Relaxed surfaces of CsS5Se4 (P-1)

Miller indices refer to the conventional cell with roughly a = 9.2 Å, b = 20.8 Å, c = 6.6 Å, alpha = 81.3°, beta = 94.6°, gamma = 73.5°. A slab's termination, or an adsorbate's site, needn't be the most stable one. Unless it was free, the lattice is the bulk crystal's, which may come from another functional.

A (021) slab (8 Cs, 40 S and 32 Se atoms), relaxed in r2SCAN+rVV10 with the first 40 atoms held:
80
Lattice="9.2223 0 0 -2.5666 21.943 0 0 0 30.6026" pbc="T T F"
S 7.747 3.197 12.538
Se -1.452 14.848 12.646
S 1.846 14.287 12.73
Se 4.435 3.826 13.01
Se 5.455 15.095 12.997
Se -1.203 21.067 13.028
Se 2.11 4.17 13.271
Se 4.839 10.191 13.331
S -1.161 11.612 13.746
S -1.517 17.483 13.693
S 4.58 0.477 13.782
S 0.388 18.197 13.895
Cs 4.315 19.449 13.871
S 4.08 6.685 14.08
S 7.317 7.539 14.093
Cs 1.364 8.951 14.404
Se 2.553 0.31 14.692
S 8.074 5.682 14.731
Se 6.105 11.516 14.812
S 5.509 7.749 15.068
S 3.463 16.275 15.534
Se 2.866 12.509 15.791
Se 8.985 1.771 15.91
S 0.898 18.343 15.871
Cs -1.614 15.074 16.199
S 1.655 16.485 16.51
S 4.892 17.34 16.523
Cs 4.657 4.575 16.732
S -0.639 5.827 16.708
S 6.959 1.604 16.821
S 1.266 6.541 16.909
S 0.911 12.412 16.857
Se 4.133 13.833 17.271
Se 6.862 19.855 17.331
Se 0.952 2.957 17.575
Se 3.517 8.93 17.606
Se 4.536 20.199 17.593
S 7.126 9.737 17.873
Se 1.201 9.176 17.957
S 1.224 20.828 18.065
S 4.872 9.48 7.9
S -1.201 10.535 8.263
Cs 2.271 11.582 8.361
S -0.426 8.659 8.773
S 6.097 10.66 9
Se 3.447 15.339 9.923
Se 0.383 4.69 10.085
Cs 5.346 7.647 10.728
S 0.068 8.642 10.769
S 7.586 4.497 10.973
S 1.953 9.405 11.017
S 1.514 15.333 11.02
Se 4.828 16.607 11.318
Se 0.734 0.639 11.377
Se 7.683 1.138 11.709
Se 1.565 5.857 11.743
Se 4.151 11.762 11.704
Se 1.825 12.019 12.003
S -1.466 12.586 11.993
S 4.412 1.714 12.174
S 7.126 0.368 18.428
S 1.216 11.438 18.61
Se 7.146 12.006 18.6
Se 3.855 0.944 18.893
Se 4.82 12.262 18.899
Se -1.816 18.168 18.86
Se 1.582 1.442 19.225
Se 4.144 7.417 19.285
S 7.458 8.691 19.583
S 7.018 14.619 19.586
S 1.385 19.527 19.63
S -0.318 15.382 19.834
Cs 3.625 16.377 19.875
Se -0.634 19.334 20.518
Se 5.525 8.685 20.68
S 2.875 13.365 21.602
S 0.176 15.365 21.83
Cs 6.701 12.443 22.242
S 0.951 13.489 22.339
S 4.1 14.544 22.703

A (-121) slab (12 Cs, 60 S and 48 Se atoms), relaxed in r2SCAN+rVV10:
120
Lattice="10.8048 0 0 -0.4633 22.9255 0 0 0 30.6814" pbc="T T F"
S 5.562 20.242 8.456
Cs 9.22 5.506 8.606
Cs 9.661 17.589 8.651
S 10.693 2.396 9.224
S 6.248 8.778 9.199
Se 5.227 22.467 9.223
Se 0.153 21.377 9.355
S 1.238 3.894 9.493
Se 0.804 10.42 9.594
S 7.48 14.96 9.601
S 8.97 13.466 9.678
S 6.865 19.467 9.797
Se 2.09 0.201 9.87
Se 2.753 6.903 9.869
Se 2.539 18.251 9.927
S 6.894 3.265 10.003
Se 5.888 10.835 10.114
S 0.93 15.297 10.216
S 5.392 1.996 10.485
Se 2.384 11.878 10.542
S 7.265 7.703 10.599
Se 4.411 16.963 10.582
Se 4.418 5.477 10.652
Se 3.505 21.978 10.731
S 9.82 1.85 11.012
S 10.36 14.031 11.059
Se 0.887 6.497 11.255
S 10.428 9.695 11.324
S 10.059 20.83 11.314
S 8.364 3.323 11.449
Se 3.985 10.429 11.447
S 6.569 14.899 11.445
S 5.237 13.367 11.455
Se 0.86 17.805 11.526
Se 5.758 18.626 11.558
Se 5.762 6.852 12.018
S 0.844 8.455 12.39
S 0.718 19.991 12.448
Cs 6.844 22.638 12.435
Cs 2.345 2.731 12.681
Cs 7.786 11.739 13.075
Cs 2.582 14.761 13.263
S 8.847 17.338 13.346
S 9.091 6.042 13.383
S 2.921 22.446 14.139
Se 3.549 18.606 14.235
Se 8.626 19.552 14.23
S 10.452 4.807 14.28
S 4.72 1.035 14.433
Se 3.898 7.554 14.541
S 10.309 16.55 14.514
Se 6.084 4.047 14.628
Se 9.094 7.968 14.563
S 1.631 10.926 14.61
S 10.268 0.36 14.699
S 0.22 12.465 14.78
Se 6.032 15.482 14.938
Se 5.036 20.291 14.944
S 4.518 12.528 15.201
Se 7.797 2.616 15.336
Se 5.589 9.006 15.345
S 8.404 22.02 15.48
Se 7.887 14.257 15.737
Se 6.89 19.066 15.743
S 1.898 22.083 15.901
S 3.118 11.262 15.982
S 0.951 0.696 16.071
Se 4.292 3.654 16.119
Se 9.488 4.068 16.141
Se 7.302 7.575 16.053
S 8.666 10.587 16.248
S 2.614 17.998 16.167
S 2.934 6.815 16.402
Se 9.374 15.942 16.446
S 10.001 12.102 16.542
Se 4.297 14.996 16.451
S 4.295 5.58 17.298
S 4.076 17.21 17.335
Cs 10.341 19.787 17.418
Cs 5.137 22.809 17.606
Cs 0.237 8.891 18.001
Cs 6.079 11.909 18.246
S 1.4 14.557 18.234
S 1.737 3.167 18.291
Se 7.624 4.77 18.663
Se 7.165 15.922 19.124
Se 9.401 1.193 19.234
S 5.022 8.299 19.232
Se 1.258 16.743 19.156
S 6.354 19.649 19.237
S 7.686 21.181 19.226
S 2.958 1.927 19.357
Se 1.694 5.125 19.427
S 2.864 13.718 19.367
S 2.563 20.517 19.622
S 3.566 9.772 19.67
Se 8.968 6.146 20.03
Se 9.418 12.57 19.95
S 6.121 3.919 20.082
Se 8.511 17.584 20.099
Se -0.266 22.67 20.14
S 7.994 9.626 20.197
S 1.188 19.251 20.465
Se 7.498 0.788 20.568
S 6.492 8.357 20.678
Se 10.633 4.72 20.813
Se 0.492 11.421 20.811
Se 10.384 16.297 20.754
S 6.058 15.081 20.885
S 3.953 21.082 21.003
Se 1.777 1.202 21.088
S 5.442 19.588 21.081
S 1.343 7.728 21.188
Se 1.965 13.171 21.327
S 7.138 2.844 21.483
S 2.693 9.226 21.458
Se 7.696 12.081 21.458
Cs 3.262 16.959 22.03
Cs 4.166 6.116 22.075
S 7.361 14.306 22.225

A (21-1) slab (12 Cs, 60 S and 48 Se atoms), relaxed in r2SCAN+rVV10 with the first 61 atoms held:
120
Lattice="15.3196 0 0 -4.2085 19.803 0 0 0 32.0761" pbc="T T F"
S 10.758 3.82 13.195
S 10.416 15.751 13.622
S -0.765 18.668 13.713
S 8.495 0.848 13.885
Se 2.522 7.881 14.027
Se 13.347 2.423 14.075
Se 6.085 8.904 14.118
Cs 3.812 3.085 14.222
Se 4.607 18.332 14.245
S 4.811 15.511 14.46
Se 0.219 1.736 14.632
S 7.183 4.922 14.553
Se 4.625 7.146 14.725
Se 9.726 11.38 14.718
S 9.305 14.424 14.698
Cs 14.004 6.055 14.777
Se 12.04 0.631 14.867
S -0.525 11.042 14.876
S 8.915 5.936 14.954
S 9.851 9.133 14.955
S 10.488 4.547 15.109
S 0.623 15.256 15.637
S 1.26 10.67 15.791
S 2.196 13.867 15.792
S 11.636 8.761 15.87
Se -0.928 19.172 15.879
S 1.806 5.379 16.048
Se 1.385 8.423 16.028
Se 6.487 12.657 16.021
Cs -2.893 13.748 15.969
Se 10.892 18.067 16.114
S 3.928 14.881 16.193
S 6.3 4.292 16.286
Se 6.504 1.471 16.501
Cs 7.3 16.718 16.524
Se 5.027 10.899 16.628
Se 8.589 11.922 16.719
Se -2.236 17.38 16.671
S 2.616 18.955 16.861
S 11.876 1.135 17.033
S 0.695 4.052 17.124
S 0.353 15.983 17.551
S 4.492 18.9 17.642
S 13.752 1.079 17.813
Se 3.285 2.654 18.004
Se 7.779 8.112 17.956
Se 11.342 9.135 18.047
Cs 9.069 3.317 18.151
Se 9.864 18.563 18.174
S 10.068 15.742 18.389
S 12.44 5.154 18.482
Se 5.477 1.968 18.561
Se -0.336 11.611 18.647
S -0.757 14.656 18.627
Cs 3.942 6.286 18.706
Se 9.882 7.377 18.653
Se 1.977 0.862 18.796
S 4.732 11.273 18.805
S -1.147 6.168 18.883
S -0.211 9.364 18.884
S 0.426 4.778 19.038
S 6.976 4.122 8.254
Se 11.094 0.865 8.389
S 5.189 3.334 8.765
S 7.486 18.619 9.004
Se 7.634 1.851 9.667
S 9.338 18.643 9.855
Se 9.924 1.823 10.2
Cs 13.67 2.832 10.4
S 1.642 4.919 10.733
Se 4.598 11.012 10.702
S 4.779 3.667 10.781
S 4.816 8.819 10.939
S 3.624 5.386 11.043
S -0.409 14.197 11.036
Se 2.637 19.701 11.053
Cs 8.251 5.291 11.233
S 10.648 14.916 11.734
S 6.543 8.491 11.985
Se 1.3 12.474 12.014
Se 9.098 18.981 12.049
S 11.682 5.221 12.057
S 11.944 13.348 12.182
Se 5.612 17.899 12.158
S 0.888 4.051 12.422
Cs 7.021 13.379 12.354
Se 1.194 1.235 12.543
S -1.62 14.299 12.649
Cs 1.942 16.398 12.579
Se -0.136 10.755 12.687
Se 3.73 11.801 12.71
Se 7.802 17.137 12.702
S -2.627 18.718 12.913
S 6.629 0.787 13.053
Cs 2.619 14.218 19.546
S 7.275 14.328 19.595
S 6.52 10.98 19.747
Se 4.324 19.671 19.706
S 6.002 15.965 19.815
S 1.498 8.99 19.929
Se 6.758 8.797 19.972
Se 11.659 12.774 20.033
S 9.191 14.933 20.046
S 11.334 4.861 20.151
Cs -2.693 16.962 20.42
Se 1.03 18.06 20.391
Se 10.29 10.905 20.511
Se -1.51 12.092 20.642
S 1.783 1.316 20.963
Se 3.325 17.797 20.954
S 3.65 1.256 21.783
S 5.646 16.313 21.843
Se 12.982 7.316 21.923
Se 0.979 9.174 22.077
Se -0.027 18.965 22.29
S 3.952 15.415 22.451
Se -0.1 7.175 22.622
S 10.031 10.979 22.71
S 11.779 10.376 23.571
Se 11.81 8.169 23.762

A (21-1) slab (20 Cs, 100 S and 80 Se atoms), relaxed in r2SCAN+rVV10 with the first 62 atoms held:
200
Lattice="15.3196 0 0 -4.2085 19.803 0 0 0 39.9339" pbc="T T F"
S 11.876 1.135 17.033
S 0.695 4.052 17.124
S 0.353 15.983 17.551
S 4.492 18.9 17.642
S 13.752 1.079 17.813
Se 3.285 2.654 18.004
Se 7.779 8.112 17.956
Se 11.342 9.135 18.047
Cs 9.069 3.317 18.151
Se 9.864 18.563 18.174
S 10.068 15.742 18.389
S 12.44 5.154 18.482
Se 5.477 1.968 18.561
Se -0.336 11.611 18.647
S -0.757 14.656 18.627
Cs 3.942 6.286 18.706
Se 9.882 7.377 18.653
Se 1.977 0.862 18.796
S 4.732 11.273 18.805
S -1.147 6.168 18.883
S -0.211 9.364 18.884
S 0.426 4.778 19.038
S 5.88 15.488 19.566
S 6.517 10.902 19.72
S 7.453 14.098 19.721
S 1.573 8.993 19.799
Se 4.329 19.403 19.808
Cs 2.364 13.98 19.898
S 7.063 5.61 19.977
Se 6.642 8.654 19.957
Se 11.744 12.889 19.95
Se 0.829 18.298 20.043
S 9.185 15.112 20.122
S 11.557 4.524 20.215
Se 11.762 1.703 20.43
Cs -2.763 16.949 20.453
Se 10.284 11.131 20.557
Se -1.474 12.153 20.648
Se 3.021 17.611 20.6
S 7.873 19.187 20.79
S 1.814 1.366 20.962
S 5.952 4.283 21.053
S 5.61 16.214 21.48
S 9.749 19.131 21.571
S 3.69 1.31 21.742
Se 8.542 2.886 21.933
Se 13.037 8.344 21.884
Se 1.279 9.367 21.976
Cs 14.326 3.548 22.079
Se -0.199 18.795 22.103
S 0.006 15.973 22.318
S 2.378 5.385 22.411
Se 10.734 2.199 22.49
Cs 9.199 6.517 22.634
Se -0.181 7.609 22.582
Se 4.921 11.843 22.576
S 4.5 14.887 22.556
Se 7.234 1.094 22.725
S 9.989 11.504 22.734
S 4.11 6.399 22.811
S 5.046 9.595 22.813
S 5.683 5.009 22.967
S 6.896 4.136 8.199
Se 11.015 0.881 8.334
S 5.098 3.36 8.692
S 7.417 18.643 8.974
Se 7.551 1.888 9.611
S 9.272 18.664 9.809
Se 9.843 1.87 10.128
Cs 13.588 2.796 10.387
S 4.67 3.705 10.701
S 1.515 4.921 10.682
Se 4.931 10.777 10.868
S 3.495 5.413 10.954
S -0.38 14.11 10.997
Se 2.559 19.757 11.051
Cs 8.195 5.251 11.216
S 5.207 8.618 11.321
S 10.612 14.457 11.798
Se 1.611 12.595 11.858
S 11.65 5.25 11.967
Se 5.488 18.066 12.044
Se 9.042 18.939 12.025
Se 1.134 1.225 12.449
S 0.801 4.051 12.388
S 6.896 8.399 12.445
S 12.097 13.11 12.404
Cs 7.129 13.36 12.445
Cs 1.84 16.431 12.526
Se 0.219 10.892 12.622
Se 7.62 17.159 12.568
Se 3.91 11.762 12.714
S -1.521 14.233 12.658
S -2.683 18.721 12.797
S 6.54 0.879 13.03
S 10.789 3.786 13.071
S 10.249 15.575 13.496
S -0.818 18.707 13.581
S 8.403 0.904 13.887
Se 13.371 2.419 14.093
Cs 3.738 3.168 14.132
Se 2.671 7.981 14.087
S 4.779 15.551 14.218
Se 4.51 18.426 14.166
Se 0.241 1.664 14.583
S 7.191 4.823 14.568
Se 6.288 8.791 14.565
Cs 13.977 6.012 14.725
S -0.205 11.31 14.749
S 10.057 9.147 14.845
Se 9.813 11.385 14.781
Se 12.019 0.651 14.86
Se 4.672 7.118 14.939
S 9.291 14.398 14.868
S 10.519 4.449 15.02
S 8.935 5.829 14.953
S 0.675 15.252 15.647
S 2.276 13.891 15.759
Se -0.957 19.185 15.761
S 11.774 8.795 15.896
S 1.424 10.746 15.858
S 1.78 5.396 16.044
Se 1.4 8.504 16.01
S 4.037 14.899 16.012
Se 6.571 12.646 16.113
Cs -2.887 13.718 16.067
Se 10.861 18.043 16.099
S 6.27 4.242 16.292
Se 6.495 1.465 16.495
Cs 7.24 16.748 16.476
Se 5.034 10.928 16.632
Se -2.243 17.396 16.598
Se 8.637 11.795 16.796
S 2.618 18.949 16.857
S 11.791 11.162 23.62
S 11.082 15.883 23.576
Se 1.644 13.148 23.717
S -2.692 14.455 23.675
Se 9.567 19.659 23.731
S 12.349 5.845 23.837
Cs 7.663 14.251 23.814
Se 11.902 8.916 23.876
S 6.722 9.108 23.865
S -0.917 15.406 24.047
Se 6.021 18.613 24.003
Se 0.079 11.435 24.117
S 1.519 4.772 24.175
Se 1.724 1.871 24.38
Se 3.685 12.345 24.533
Cs 2.489 17.133 24.468
Se 8.208 17.899 24.523
S -2.201 19.395 24.686
S 7.049 1.581 24.902
S 11.346 4.485 24.98
S 10.841 16.606 25.496
S -0.353 19.376 25.571
S 8.9 1.596 25.717
Se 13.9 3.151 25.901
Se 2.515 8.571 25.943
Cs 4.357 3.81 26.018
S 7.796 5.773 25.978
Se 6.31 9.436 26.029
Se 5.081 19.089 26.109
S -0.518 11.816 26.247
S 9.558 6.765 26.343
Cs -0.801 6.979 26.261
S 5.347 16.321 26.304
Se 10.197 12.117 26.442
Se 0.733 2.307 26.48
S 10.095 9.881 26.489
Se 12.529 1.359 26.553
S 9.852 15.217 26.621
Se 4.83 7.756 26.72
S 10.973 5.33 26.84
S 1.196 11.685 27.344
Cs -2.09 14.88 27.443
Se 6.901 13.461 27.514
Se 3.614 0.457 27.568
S 6.633 5.992 27.618
S 11.636 9.273 27.686
S 2.636 14.972 27.748
Se 1.555 9.546 27.83
S 1.271 16.545 27.838
Se 5.241 11.875 28.068
S 4.507 15.747 28.081
Cs 7.88 17.526 28.327
Se 8.881 12.529 28.357
Se -3.794 18.532 28.416
S 12.246 1.77 28.73
Se -1.494 18.375 28.945
S 14.089 1.798 29.599
Se 7.373 8.59 29.737
Se 11.017 9.643 29.78
S 0.874 16.972 29.844
S 4.858 12.406 30.187
Se 10.452 19.555 30.244
Se 9.529 7.938 30.364
S -0.842 16.097 30.432
S 6.55 11.862 31.191
Se 6.453 9.69 31.594
